Relaxed point defects in SrTa2O6 (Pnma)

Each is one defect in a periodic cell, named by the atoms that it adds and removes. Nearby atoms may have rearranged, and its site needn't be the most stable one. Unless it was free, the lattice is the bulk crystal's, which may come from another functional.

One Ta vacancy (O48Sr8Ta15, charge -5), loosely relaxed in r2SCAN:
71
Lattice="0 7.6388 -5.6248 0 7.6388 5.6248 11.0448 0 0" pbc="T T T"
Ta 3.954 7.69 -5.395
O 8.691 7.225 -4.871
O 5.831 7.388 -4.39
O 0.231 7.284 -4.06
O 3.217 7.17 -3.602
O 9.581 9.507 -3.612
O 1.651 9.378 -3.156
Ta 9.506 7.653 -3.061
Sr 6.003 9.597 -3.043
Ta 1.594 3.837 -2.565
Sr 5.103 5.695 -2.609
O 9.381 5.714 -2.609
Ta 1.594 7.664 -2.643
O 7.894 3.41 -2.051
O 7.776 11.107 -2.079
O 1.389 5.685 -1.992
O 7.892 8.003 -2.044
O 10.744 3.528 -1.584
O 10.777 7.887 -1.603
O 10.451 11.111 -1.39
O 5.284 3.561 -1.246
O 5.286 7.939 -1.249
O 5.225 11.177 -1.216
O 2.331 3.44 -0.757
O 6.961 5.747 -0.844
O 2.376 8.021 -0.796
O 6.932 13.384 -0.805
O 2.289 11.052 -0.454
O 3.943 5.767 -0.283
Ta 7.104 11.479 -0.293
Sr 10.703 13.288 -0.282
Ta 7.065 3.851 -0.249
Sr 10.576 5.694 -0.227
Ta 7.11 7.609 -0.233
O 3.934 13.389 -0.174
O 7.155 1.896 0.168
Ta 3.963 7.673 0.195
O 7.169 9.534 0.173
Sr 0.479 9.589 0.157
Ta 3.884 11.431 0.23
Sr 0.511 1.986 0.317
Ta 3.892 3.844 0.342
O 4.151 1.901 0.8
O 8.557 4.243 0.801
O 8.692 7.258 0.772
O 4.179 9.523 0.81
O 8.661 11.86 0.785
O 5.806 4.103 1.215
O 5.813 7.34 1.213
O 5.855 11.717 1.232
O 0.043 4.086 1.47
O 0.25 7.372 1.578
O 0.247 11.736 1.606
O 3.305 4.315 1.958
O 3.184 7.269 1.989
O 9.598 9.549 1.979
O 3.224 11.848 2.107
Ta 9.665 3.794 2.604
Ta 9.511 7.664 2.612
O 1.607 9.583 2.632
Sr 5.973 9.58 2.587
Ta 9.486 11.422 2.565
Sr 4.986 5.682 3.039
O 9.429 5.77 3.032
Ta 1.577 7.528 3.042
O 7.876 8.041 3.576
O 1.433 5.897 3.757
O 10.757 7.988 4.047
O 5.267 7.897 4.388
O 2.417 8.116 4.842
Ta 7.1 7.609 5.39

One Ta vacancy (O48Sr8Ta15, charge -4, atomic moments summing to 0.8 μB), loosely relaxed in r2SCAN:
71
Lattice="0 7.6388 -5.6248 0 7.6388 5.6248 11.0448 0 0" pbc="T T T"
Ta 3.957 7.69 -5.4
O 8.699 7.225 -4.874
O 5.83 7.382 -4.393
O 0.224 7.293 -4.066
O 3.225 7.202 -3.601
O 9.562 9.522 -3.596
O 1.613 9.411 -3.195
Ta 9.5 7.648 -3.068
Sr 5.946 9.58 -3.037
Ta 1.597 7.694 -2.657
Ta 1.6 3.842 -2.56
Sr 5.105 5.71 -2.591
O 9.379 5.718 -2.612
O 7.729 11.099 -2.083
O 7.903 3.407 -2.047
O 1.4 5.707 -2.024
O 7.888 8.004 -2.044
O 10.754 3.546 -1.572
O 10.778 7.911 -1.615
O 10.46 11.107 -1.423
O 5.337 3.564 -1.23
O 5.293 7.932 -1.246
O 5.22 11.183 -1.192
O 6.992 5.74 -0.81
O 2.382 8.034 -0.809
O 6.94 13.374 -0.796
O 2.327 3.454 -0.743
O 2.263 11.07 -0.454
O 3.953 5.765 -0.28
Sr 10.594 5.776 -0.296
Sr 10.741 13.292 -0.277
Ta 7.091 3.843 -0.243
Ta 7.114 7.611 -0.232
Ta 7.063 11.493 -0.222
O 3.929 13.388 -0.165
O 7.176 1.895 0.187
Ta 3.966 7.681 0.194
O 7.171 9.543 0.176
Sr 0.489 9.578 0.181
Ta 3.857 11.434 0.235
Sr 0.492 1.919 0.262
Ta 3.904 3.849 0.336
O 8.71 4.202 0.744
O 4.16 1.906 0.772
O 8.701 7.261 0.774
O 4.173 9.529 0.807
O 8.674 11.85 0.779
O 5.851 4.107 1.224
O 5.815 7.351 1.212
O 5.861 11.727 1.267
O 11.026 4.085 1.443
O 0.246 7.368 1.57
O 0.25 11.731 1.611
O 3.322 4.3 1.96
O 3.188 7.269 1.982
O 9.602 9.544 1.999
O 3.235 11.845 2.118
Ta 9.505 7.657 2.607
O 1.604 9.585 2.637
Sr 5.97 9.566 2.596
Ta 9.496 11.421 2.572
Ta 9.473 3.76 2.706
Sr 4.99 5.689 3.046
O 9.403 5.742 3.033
Ta 1.584 7.516 3.035
O 7.879 8.033 3.58
O 1.424 5.862 3.696
O 10.759 7.955 4.04
O 5.275 7.894 4.389
O 2.408 8.089 4.834
Ta 7.103 7.61 5.395

One interstitial O atom (O49Sr8Ta16, charge -2), loosely relaxed in r2SCAN:
73
Lattice="0 7.6388 -5.6248 0 7.6388 5.6248 11.0448 0 0" pbc="T T T"
Ta 3.882 7.676 -5.257
O 8.642 7.258 -4.778
O 2.016 7.992 -4.814
O 5.809 7.396 -4.363
O 0.036 7.233 -3.969
O 9.568 9.573 -3.535
O 3.503 7.179 -3.26
Ta 9.439 7.671 -2.961
Sr 5.961 9.545 -3.008
Ta 1.648 7.63 -2.872
O 1.523 9.61 -2.894
Ta 1.554 3.879 -2.61
Sr 5.255 5.699 -2.582
Ta 1.549 11.535 -2.594
O 9.318 5.711 -2.517
O 1.424 5.752 -2.142
O 7.86 3.423 -1.999
O 7.825 8.034 -1.96
O 7.857 11.082 -2.005
O 10.78 3.569 -1.582
O 10.762 7.909 -1.584
O 10.753 11.251 -1.561
O 5.286 3.527 -1.209
O 5.31 7.912 -1.218
O 5.243 11.217 -1.214
O 2.361 8.035 -0.927
O 2.34 3.425 -0.797
O 2.343 11.136 -0.772
O 6.958 13.36 -0.765
O 6.976 5.727 -0.723
O 3.935 5.701 -0.292
Ta 7.095 3.84 -0.168
Sr 10.645 5.773 -0.25
Ta 7.063 7.612 -0.157
Ta 7.079 11.493 -0.2
Sr 10.578 13.412 -0.222
O 3.898 13.369 -0.091
Ta 3.881 7.658 0.088
Sr 0.456 9.54 0.147
Sr 0.292 1.928 0.249
Ta 3.948 3.79 0.195
O 7.145 9.558 0.238
Ta 3.936 11.429 0.242
O 7.184 1.934 0.256
O 4.054 9.527 0.748
O 4.18 1.952 0.812
O 8.708 4.222 0.804
O 8.672 7.257 0.829
O 8.665 11.865 0.814
O 5.778 4.127 1.248
O 5.782 11.687 1.246
O 5.745 7.373 1.255
O 0.205 7.392 1.524
O 0.234 4.114 1.595
O 0.222 11.75 1.584
O 3.03 7.132 1.764
O 3.137 4.215 2
O 9.597 9.574 2.036
O 3.189 11.795 2.058
O 1.571 9.579 2.512
Ta 9.452 3.826 2.625
Ta 9.518 7.696 2.582
Sr 5.922 9.513 2.623
Ta 9.449 11.461 2.618
O 9.406 5.754 3.039
Ta 1.63 7.663 2.971
Sr 4.956 5.809 3.083
O 1.426 5.765 3.594
O 7.939 8.051 3.638
O 10.866 7.93 4.022
O 2.891 8.025 4.288
O 5.342 7.905 4.459
Ta 7.064 7.624 5.413

One interstitial O atom (O49Sr8Ta16, charge -1, atomic moments summing to 0.9 μB), loosely relaxed in r2SCAN:
73
Lattice="0 7.6388 -5.6248 0 7.6388 5.6248 11.0448 0 0" pbc="T T T"
Ta 3.924 7.648 -5.315
O 1.954 7.668 -5.128
O 8.671 7.272 -4.78
O 5.807 7.382 -4.364
O 0.091 7.303 -3.916
O 9.582 9.576 -3.533
O 3.425 7.271 -3.314
Sr 5.938 9.545 -3.008
O 1.576 9.575 -3
Ta 9.426 7.683 -2.94
Ta 1.626 7.631 -2.753
Ta 1.558 3.876 -2.611
Sr 5.189 5.707 -2.578
Ta 1.563 11.537 -2.598
O 9.335 5.728 -2.528
O 1.428 5.755 -2.098
O 7.858 3.433 -1.998
O 7.814 8.047 -1.965
O 7.87 11.085 -1.998
O 10.78 3.568 -1.579
O 10.749 7.924 -1.55
O 10.786 11.25 -1.57
O 5.27 3.534 -1.208
O 5.282 7.908 -1.215
O 5.259 11.203 -1.213
O 2.324 8.024 -0.867
O 2.337 3.434 -0.799
O 2.353 11.111 -0.796
O 6.97 13.362 -0.755
O 6.961 5.73 -0.729
O 3.906 5.713 -0.256
Ta 7.095 3.842 -0.173
Sr 10.63 5.761 -0.236
Ta 7.065 7.614 -0.156
Ta 7.094 11.49 -0.188
Sr 10.658 13.434 -0.199
O 3.932 13.361 -0.134
Ta 3.894 7.65 0.119
Sr 0.35 1.923 0.25
O 7.164 1.925 0.24
Ta 3.94 3.775 0.201
Sr 0.418 9.569 0.176
O 7.146 9.554 0.243
Ta 3.947 11.415 0.231
O 4.107 1.929 0.813
O 8.696 4.221 0.815
O 8.674 7.259 0.828
O 4.055 9.532 0.755
O 8.682 11.862 0.814
O 5.77 4.102 1.244
O 5.743 7.375 1.248
O 5.78 11.694 1.247
O 0.228 7.396 1.531
O 0.249 4.112 1.596
O 0.226 11.767 1.595
O 3.089 7.187 1.863
O 3.15 4.219 2.008
O 9.597 9.573 2.047
O 3.178 11.824 2.039
O 1.571 9.587 2.502
Ta 9.458 3.823 2.629
Ta 9.481 7.696 2.603
Sr 5.915 9.519 2.626
Ta 9.45 11.46 2.624
Ta 1.586 7.659 2.936
O 9.427 5.759 3.041
Sr 5.026 5.767 3.065
O 1.46 5.779 3.584
O 7.911 8.044 3.632
O 10.85 7.938 4.015
O 5.323 7.885 4.449
O 2.836 8.195 4.352
Ta 7.083 7.612 5.434

One interstitial Ta atom (O48Sr8Ta17, charge +5), loosely relaxed in r2SCAN:
73
Lattice="0 7.6388 -5.6248 0 7.6388 5.6248 11.0448 0 0" pbc="T T T"
Ta 3.961 7.603 -5.341
O 8.735 7.34 -4.916
O 5.764 7.356 -4.362
O 0.312 7.339 -4.006
O 9.689 9.597 -3.609
O 3.109 7.194 -3.536
Ta 9.476 7.694 -3.093
O 1.648 9.544 -2.96
Sr 5.983 9.553 -3.003
O 9.39 5.727 -2.807
Ta 1.539 3.789 -2.55
Sr 5.099 5.727 -2.566
Ta 1.541 7.67 -2.552
Ta 1.591 11.479 -2.49
O 7.906 3.441 -2.025
O 7.907 8.014 -2.025
O 7.825 11.078 -2.031
O 10.845 11.241 -1.753
O 10.745 3.547 -1.611
O 10.747 7.908 -1.612
O 1.342 5.725 -1.431
O 5.267 3.545 -1.264
O 5.268 7.909 -1.265
O 5.225 11.207 -1.178
O 2.4 11.052 -0.805
O 6.959 13.366 -0.757
O 2.349 3.509 -0.685
O 7.043 5.727 -0.73
O 2.348 7.942 -0.684
Sr 9.961 5.726 -0.426
Ta 7.094 3.805 -0.252
Ta 7.096 7.651 -0.252
O 3.776 5.727 -0.188
Ta 7.059 11.5 -0.169
O 3.85 13.365 -0.165
Sr 10.594 13.365 -0.187
Sr 0.408 1.936 0.2
O 7.089 1.899 0.179
Ta 4.072 3.622 0.215
Ta 4.072 7.829 0.213
Sr 0.409 9.517 0.2
O 7.088 9.556 0.179
Ta 3.96 11.488 0.284
Ta 1.868 5.728 0.526
O 8.733 11.755 0.71
O 8.652 4.112 0.818
O 8.654 7.344 0.816
O 4.057 1.874 0.893
O 4.057 9.579 0.892
O 5.748 4.069 1.213
O 5.748 7.384 1.212
O 0.582 4.396 1.293
O 0.581 7.061 1.296
O 5.763 11.736 1.263
O 0.311 11.752 1.619
O 3.01 4.403 1.828
O 3.011 7.052 1.829
O 9.688 9.496 2.016
O 3.108 11.899 2.088
Ta 9.475 11.396 2.532
Ta 9.337 3.789 2.611
Ta 9.339 7.662 2.611
Sr 5.984 9.538 2.623
O 1.648 9.551 2.667
O 9.441 5.726 2.928
Sr 5.146 5.727 3.035
Ta 1.592 7.618 3.133
O 1.513 5.727 3.641
O 7.827 8.013 3.593
O 10.845 7.852 3.873
O 5.226 7.885 4.446
O 2.401 8.039 4.82
Ta 7.06 7.594 5.455

One interstitial Ta atom (O48Sr8Ta17, charge +4, atomic moments summing to 0.8 μB), loosely relaxed in r2SCAN:
73
Lattice="0 7.6388 -5.6248 0 7.6388 5.6248 11.0448 0 0" pbc="T T T"
Ta 3.956 7.613 -5.365
O 8.724 7.329 -4.908
O 5.778 7.365 -4.384
O 0.306 7.334 -4.003
O 3.123 7.211 -3.554
O 9.692 9.59 -3.617
Ta 9.485 7.688 -3.088
Sr 5.995 9.553 -3.022
O 1.652 9.532 -2.903
O 9.385 5.727 -2.782
Sr 5.091 5.728 -2.593
Ta 1.547 3.848 -2.545
Ta 1.548 7.61 -2.546
Ta 1.561 11.478 -2.504
O 7.903 3.436 -2.035
O 7.903 8.019 -2.033
O 7.861 11.082 -2.047
O 10.825 11.223 -1.689
O 10.741 3.549 -1.605
O 1.389 5.726 -1.599
O 10.742 7.905 -1.604
O 5.261 3.546 -1.275
O 5.261 7.911 -1.278
O 5.232 11.198 -1.203
O 7.014 5.728 -0.761
O 2.39 11.062 -0.781
O 6.959 13.365 -0.779
O 2.295 3.575 -0.642
O 2.293 7.869 -0.633
Sr 10.061 5.725 -0.398
Ta 7.103 3.814 -0.27
Ta 7.101 7.642 -0.268
O 3.78 5.727 -0.22
Ta 7.069 11.497 -0.195
O 3.872 13.365 -0.172
Sr 10.6 13.366 -0.193
Sr 0.449 1.936 0.215
O 7.097 1.907 0.163
Ta 4.064 3.648 0.204
Ta 4.072 7.806 0.203
Sr 0.449 9.519 0.216
O 7.097 9.548 0.165
Ta 3.957 11.479 0.259
Ta 1.889 5.727 0.574
O 8.722 11.767 0.718
O 8.644 4.142 0.811
O 8.645 7.314 0.809
O 4.059 1.889 0.868
O 4.06 9.565 0.87
O 5.746 4.078 1.202
O 5.747 7.374 1.205
O 5.776 11.729 1.242
O 0.479 4.326 1.416
O 0.477 7.13 1.42
O 0.304 11.758 1.619
O 2.999 4.4 1.828
O 3 7.055 1.828
O 9.691 9.503 2.007
O 3.122 11.881 2.069
Ta 9.485 11.4 2.536
Ta 9.387 3.797 2.593
Ta 9.39 7.654 2.593
Sr 5.996 9.539 2.603
O 1.651 9.561 2.718
Sr 5.113 5.726 3.036
O 9.446 5.726 2.962
Ta 1.561 7.62 3.12
O 7.863 8.008 3.577
O 1.503 5.728 3.671
O 10.824 7.873 3.938
O 5.232 7.892 4.423
O 2.39 8.031 4.846
Ta 7.07 7.596 5.429

O in place of one Sr atom (O49Sr7Ta16, charge +2), loosely relaxed in r2SCAN:
72
Lattice="0 7.6388 -5.6248 0 7.6388 5.6248 11.0448 0 0" pbc="T T T"
Ta 3.955 7.661 -5.423
O 8.723 7.276 -4.808
O 5.799 7.368 -4.396
O 0.603 9.063 -4.357
O 0.468 7.701 -4.242
O 3.189 7.279 -3.55
O 9.547 9.556 -3.48
O 1.47 9.439 -3.394
Ta 9.324 7.646 -3.009
Sr 5.903 9.555 -2.997
O 9.516 5.768 -2.666
Ta 1.547 3.712 -2.616
Sr 5.114 5.708 -2.593
Ta 1.543 11.692 -2.58
Ta 1.721 7.438 -2.371
O 7.892 3.482 -2.009
O 1.419 5.682 -2.021
O 7.82 7.993 -2.016
O 7.878 11.108 -2.02
O 10.89 7.918 -1.78
O 10.814 3.562 -1.649
O 10.831 11.18 -1.599
O 5.28 3.558 -1.205
O 5.275 7.873 -1.162
O 5.261 11.193 -1.21
O 2.429 3.44 -0.886
O 2.399 10.956 -0.925
O 6.973 5.734 -0.755
O 2.403 8.09 -0.772
O 6.969 13.37 -0.743
Ta 7.083 3.844 -0.188
Sr 10.581 5.636 -0.205
O 3.873 5.735 -0.174
Ta 7.088 7.586 -0.152
Ta 7.087 11.477 -0.193
O 3.87 13.356 -0.166
Sr 10.536 13.376 -0.216
O 7.159 1.912 0.218
Ta 3.927 3.77 0.201
O 7.16 9.532 0.18
Sr 0.358 9.55 0.193
Ta 3.918 11.398 0.208
Ta 4.017 7.631 0.332
O 4.088 1.898 0.8
O 8.673 4.23 0.825
O 8.713 7.245 0.79
O 4.091 9.533 0.809
O 8.68 11.84 0.8
O 5.773 4.083 1.235
O 5.762 11.704 1.223
O 5.789 7.363 1.295
O 0.261 11.728 1.542
O 0.232 4.161 1.635
O 0.26 7.342 1.572
O 3.136 4.17 2.017
O 9.601 9.54 2.02
O 3.12 11.84 1.986
O 3.149 7.216 2.06
O 1.645 9.525 2.454
Ta 9.48 3.84 2.575
Ta 9.499 7.661 2.614
Sr 5.977 9.575 2.632
Ta 9.484 11.385 2.598
Sr 5.087 5.694 3.072
O 9.409 5.736 3.075
Ta 1.538 7.697 3.052
O 7.884 8.016 3.611
O 1.443 5.77 3.682
O 10.815 7.886 4.007
O 5.291 7.899 4.416
O 2.436 8.031 4.775
Ta 7.095 7.641 5.406

O in place of one Sr atom (O49Sr7Ta16, charge -2), loosely relaxed in r2SCAN:
72
Lattice="0 7.6388 -5.6248 0 7.6388 5.6248 11.0448 0 0" pbc="T T T"
Ta 3.938 7.67 -5.407
O 8.664 7.215 -4.865
O 5.795 7.369 -4.4
O 0.173 7.168 -4
O 1.427 9.408 -3.758
O 3.163 7.219 -3.614
O 9.469 9.53 -3.561
Ta 9.474 7.638 -3.098
Sr 5.985 9.536 -3.021
Ta 1.528 7.636 -2.674
Ta 1.523 3.862 -2.59
Sr 5.058 5.717 -2.603
O 9.348 5.711 -2.585
Ta 1.513 11.569 -2.645
O 2.199 9.592 -2.47
O 1.427 5.741 -2.091
O 7.854 3.408 -2.04
O 7.861 7.968 -2.029
O 7.862 11.11 -2.033
O 10.788 3.604 -1.634
O 10.8 7.975 -1.647
O 10.794 11.117 -1.648
O 5.267 3.524 -1.24
O 5.233 7.889 -1.232
O 5.231 11.193 -1.236
O 2.432 3.455 -0.886
O 6.921 5.71 -0.788
O 6.924 13.368 -0.795
O 2.289 7.839 -0.729
O 2.282 11.241 -0.708
Sr 10.616 5.725 -0.256
Sr 10.598 13.364 -0.258
Ta 7.075 3.832 -0.235
O 3.954 5.695 -0.185
Ta 7.08 7.597 -0.237
Ta 7.077 11.491 -0.232
O 3.949 13.38 -0.183
O 7.145 1.9 0.196
Ta 3.932 3.752 0.201
Ta 3.904 7.626 0.214
Sr 0.445 9.546 0.2
O 7.125 9.542 0.163
Ta 3.907 11.437 0.216
O 4.043 9.538 0.733
O 4.137 1.899 0.804
O 8.669 4.22 0.76
O 8.676 7.242 0.762
O 8.668 11.843 0.772
O 5.789 4.068 1.225
O 5.778 7.37 1.227
O 5.781 11.71 1.227
O 0.242 7.372 1.55
O 0.23 11.71 1.541
O 0.196 4.233 1.616
O 3.123 4.219 1.972
O 3.134 7.247 2.017
O 9.593 9.537 2.024
O 3.148 11.84 2.016
Ta 9.462 3.747 2.52
O 1.612 9.554 2.54
Ta 9.47 7.629 2.592
Sr 5.953 9.536 2.562
Ta 9.469 11.416 2.597
Sr 5.048 5.728 3.019
O 9.368 5.72 3.017
Ta 1.529 7.698 3.039
O 1.444 5.724 3.575
O 7.859 8.023 3.581
O 10.79 7.846 3.99
O 5.266 7.912 4.39
O 2.435 7.988 4.758
Ta 7.077 7.616 5.385

O in place of one Sr atom (O49Sr7Ta16, charge -4), loosely relaxed in r2SCAN:
72
Lattice="0 7.6388 -5.6248 0 7.6388 5.6248 11.0448 0 0" pbc="T T T"
Ta 3.807 7.71 -5.22
O 8.604 7.237 -4.785
O 1.964 8.058 -4.777
O 5.781 7.404 -4.354
O 0.018 7.078 -3.918
O 9.498 9.561 -3.475
O 3.467 7.181 -3.249
Ta 9.444 7.661 -3.012
Sr 5.986 9.555 -2.996
Ta 1.59 7.665 -2.894
O 1.55 9.622 -2.761
Ta 1.512 3.877 -2.575
Sr 5.208 5.706 -2.576
Ta 1.518 11.53 -2.612
O 9.259 5.696 -2.5
O 1.431 5.746 -2.125
O 7.841 3.412 -2
O 7.819 8 -1.965
O 7.848 11.114 -2.007
O 10.778 3.603 -1.611
O 10.76 7.911 -1.602
O 10.732 11.257 -1.551
O 5.284 3.526 -1.206
O 5.289 7.922 -1.213
O 5.219 11.234 -1.216
O 2.426 3.464 -0.856
O 2.348 8.003 -0.899
O 6.911 13.377 -0.772
O 6.936 5.726 -0.726
O 2.321 11.18 -0.741
Sr 10.64 5.743 -0.256
Sr 10.572 13.445 -0.251
Ta 7.091 3.839 -0.178
O 3.958 5.711 -0.247
Ta 7.056 7.614 -0.172
Ta 7.074 11.511 -0.217
O 3.888 13.396 -0.076
Ta 3.861 7.668 0.12
Sr 0.451 9.54 0.14
Ta 3.941 3.793 0.209
O 7.123 9.567 0.218
O 7.164 1.936 0.271
Ta 3.908 11.458 0.257
O 4.192 1.959 0.847
O 8.688 4.242 0.794
O 8.661 7.257 0.8
O 4.056 9.542 0.754
O 8.643 11.878 0.801
O 5.776 11.704 1.248
O 5.788 4.131 1.258
O 5.745 7.384 1.268
O 0.191 7.394 1.504
O 0.209 4.176 1.635
O 0.198 11.748 1.559
O 3.005 7.163 1.79
O 3.125 4.221 2.004
O 9.565 9.572 2.022
O 3.162 11.802 2.052
O 1.562 9.585 2.484
Ta 9.474 3.79 2.58
Ta 9.506 7.68 2.59
Sr 5.931 9.528 2.614
Ta 9.46 11.458 2.624
O 9.362 5.756 3.025
Ta 1.572 7.698 3.019
Sr 4.901 5.835 3.095
O 1.433 5.772 3.605
O 7.9 8.052 3.628
O 10.837 7.898 3.982
O 2.866 8.015 4.308
O 5.314 7.937 4.465
Ta 7.024 7.641 5.408

O in place of one Sr atom (O49Sr7Ta16, charge +1, atomic moments summing to 0.9 μB), loosely relaxed in r2SCAN:
72
Lattice="0 7.6388 -5.6248 0 7.6388 5.6248 11.0448 0 0" pbc="T T T"
Ta 3.958 7.664 -5.414
O 8.713 7.277 -4.812
O 5.796 7.377 -4.389
O 0.74 9.047 -4.427
O 0.497 7.695 -4.258
O 3.183 7.269 -3.543
O 9.532 9.548 -3.501
O 1.503 9.437 -3.375
Ta 9.342 7.694 -3.018
Sr 5.924 9.556 -3.007
O 9.531 5.777 -2.697
Ta 1.541 3.712 -2.607
Sr 5.119 5.707 -2.593
Ta 1.522 11.687 -2.588
Ta 1.705 7.433 -2.365
O 7.892 3.5 -2.012
O 1.422 5.675 -1.996
O 7.827 8.003 -2.009
O 7.867 11.091 -2
O 10.891 7.912 -1.76
O 10.812 3.566 -1.645
O 10.82 11.171 -1.592
O 5.274 3.561 -1.21
O 5.272 7.882 -1.167
O 5.254 11.192 -1.213
O 2.432 3.431 -0.883
O 2.396 10.96 -0.922
O 2.403 8.089 -0.769
O 6.964 5.74 -0.749
O 6.965 13.375 -0.743
Ta 7.081 3.845 -0.188
Sr 10.555 5.634 -0.201
O 3.869 5.736 -0.176
Ta 7.092 7.601 -0.16
Ta 7.084 11.487 -0.202
O 3.869 13.356 -0.168
Sr 10.52 13.378 -0.223
O 7.141 1.916 0.204
Ta 3.931 3.765 0.207
Sr 0.361 9.546 0.199
O 7.144 9.533 0.207
Ta 3.917 11.405 0.212
Ta 4.021 7.632 0.332
O 4.092 1.902 0.802
O 8.66 4.226 0.832
O 8.711 7.253 0.789
O 4.083 9.533 0.812
O 8.681 11.837 0.793
O 5.769 4.091 1.238
O 5.751 11.701 1.224
O 5.785 7.362 1.294
O 0.269 11.727 1.538
O 0.229 4.164 1.636
O 0.264 7.343 1.568
O 3.128 4.178 2.017
O 9.606 9.544 2.031
O 3.113 11.843 1.992
O 3.145 7.213 2.059
O 1.645 9.524 2.461
Ta 9.461 3.783 2.587
Ta 9.494 7.645 2.623
Sr 5.986 9.578 2.629
Ta 9.488 11.401 2.593
Sr 5.084 5.697 3.077
O 9.406 5.729 3.059
Ta 1.531 7.69 3.058
O 7.884 8.024 3.61
O 1.435 5.766 3.688
O 10.815 7.886 4.012
O 5.283 7.898 4.416
O 2.451 8.031 4.764
Ta 7.092 7.625 5.407

O in place of one Sr atom (O49Sr7Ta16, charge -1, atomic moments summing to 0.9 μB), loosely relaxed in r2SCAN:
72
Lattice="0 7.6388 -5.6248 0 7.6388 5.6248 11.0448 0 0" pbc="T T T"
Ta 3.954 7.666 -5.42
O 8.652 7.232 -4.81
O 5.783 7.364 -4.402
O 1.533 9.221 -4.185
O 0.166 7.126 -3.967
O 3.182 7.197 -3.6
O 9.579 9.524 -3.508
Ta 9.461 7.635 -3.03
Sr 5.98 9.535 -3.012
O 1.699 9.586 -2.896
Ta 1.54 7.457 -2.671
Ta 1.531 3.806 -2.596
Sr 5.081 5.713 -2.592
Ta 1.538 11.744 -2.568
O 9.35 5.7 -2.544
O 7.861 3.409 -2.009
O 1.456 5.703 -1.988
O 7.856 7.986 -2.012
O 7.896 11.094 -2.012
O 10.811 3.575 -1.632
O 10.813 7.902 -1.612
O 10.813 11.217 -1.592
O 5.268 3.53 -1.221
O 5.239 7.883 -1.225
O 5.254 11.2 -1.242
O 2.453 3.428 -0.895
O 2.36 11.063 -0.852
O 6.928 5.712 -0.762
O 2.346 7.981 -0.842
O 6.947 13.369 -0.784
Ta 7.088 3.833 -0.207
O 3.911 5.709 -0.173
Sr 10.591 5.691 -0.208
Ta 7.069 7.598 -0.208
Ta 7.082 11.486 -0.225
O 3.896 13.37 -0.216
Sr 10.504 13.401 -0.229
O 7.139 1.901 0.221
Ta 3.938 3.76 0.207
Ta 3.9 7.651 0.204
Sr 0.41 9.547 0.174
O 7.12 9.546 0.176
Ta 3.928 11.423 0.203
O 4.102 1.898 0.831
O 8.679 4.204 0.798
O 8.675 7.256 0.769
O 4.06 9.544 0.757
O 8.65 11.846 0.804
O 5.782 4.067 1.236
O 5.762 7.378 1.235
O 5.752 11.714 1.217
O 0.255 4.19 1.639
O 0.253 7.375 1.568
O 0.23 11.736 1.56
O 3.129 4.224 2.015
O 3.104 7.254 1.999
O 9.595 9.547 2.015
O 3.12 11.857 1.977
O 1.629 9.576 2.472
Ta 9.493 3.744 2.556
Ta 9.477 7.647 2.592
Sr 5.961 9.542 2.575
Ta 9.469 11.417 2.614
Sr 5.076 5.733 3.015
O 9.401 5.733 3.004
Ta 1.532 7.753 3.049
O 7.874 8.022 3.604
O 1.432 5.829 3.705
O 10.796 7.905 3.993
O 5.274 7.91 4.399
O 2.464 8.064 4.745
Ta 7.092 7.617 5.405

O in place of one Sr atom (O49Sr7Ta16, charge -3, atomic moments summing to 0.9 μB), loosely relaxed in r2SCAN:
72
Lattice="0 7.6388 -5.6248 0 7.6388 5.6248 11.0448 0 0" pbc="T T T"
Ta 3.853 7.735 -5.235
O 8.617 7.235 -4.811
O 1.985 8.493 -4.674
O 5.777 7.411 -4.352
O 0.116 7.139 -3.995
O 9.502 9.542 -3.496
O 3.359 7.117 -3.35
Ta 9.448 7.647 -3.04
Sr 6.02 9.573 -2.985
Ta 1.555 7.666 -2.807
O 1.619 9.607 -2.693
Ta 1.517 3.873 -2.57
Sr 5.178 5.703 -2.581
O 9.315 5.698 -2.556
Ta 1.524 11.551 -2.607
O 1.41 5.736 -2.101
O 7.85 3.42 -2.013
O 7.845 7.983 -1.994
O 7.855 11.119 -2.013
O 10.78 3.586 -1.616
O 10.775 7.894 -1.627
O 10.734 11.228 -1.566
O 5.282 3.529 -1.209
O 5.269 7.911 -1.227
O 5.218 11.243 -1.217
O 2.444 3.458 -0.858
O 2.332 7.949 -0.853
O 6.941 5.726 -0.753
O 6.907 13.384 -0.771
O 2.314 11.202 -0.728
Sr 10.629 5.719 -0.252
Sr 10.525 13.399 -0.26
Ta 7.097 3.843 -0.19
O 3.955 5.716 -0.215
Ta 7.056 7.609 -0.191
Ta 7.071 11.509 -0.22
O 3.894 13.411 -0.062
Sr 0.455 9.54 0.145
O 7.165 1.931 0.248
Ta 3.951 3.806 0.209
Ta 3.875 7.673 0.152
O 7.117 9.559 0.183
Ta 3.906 11.469 0.254
O 4.055 9.549 0.746
O 8.696 4.232 0.781
O 8.661 7.253 0.784
O 8.648 11.862 0.791
O 4.223 1.964 0.872
O 5.781 11.704 1.248
O 5.804 4.135 1.251
O 5.755 7.385 1.254
O 0.201 7.376 1.511
O 0.223 4.145 1.629
O 0.215 11.729 1.553
O 3.045 7.204 1.867
O 3.127 4.215 2.008
O 9.568 9.552 2.01
O 3.16 11.802 2.056
O 1.575 9.564 2.516
Ta 9.477 3.77 2.566
Ta 9.472 7.663 2.589
Sr 5.93 9.537 2.602
Ta 9.471 11.43 2.612
O 9.361 5.741 3.005
Ta 1.524 7.69 3.007
Sr 4.937 5.817 3.088
O 1.402 5.758 3.605
O 7.864 8.038 3.608
O 10.8 7.88 3.981
O 2.714 7.931 4.466
O 5.272 7.948 4.471
Ta 7.024 7.642 5.407
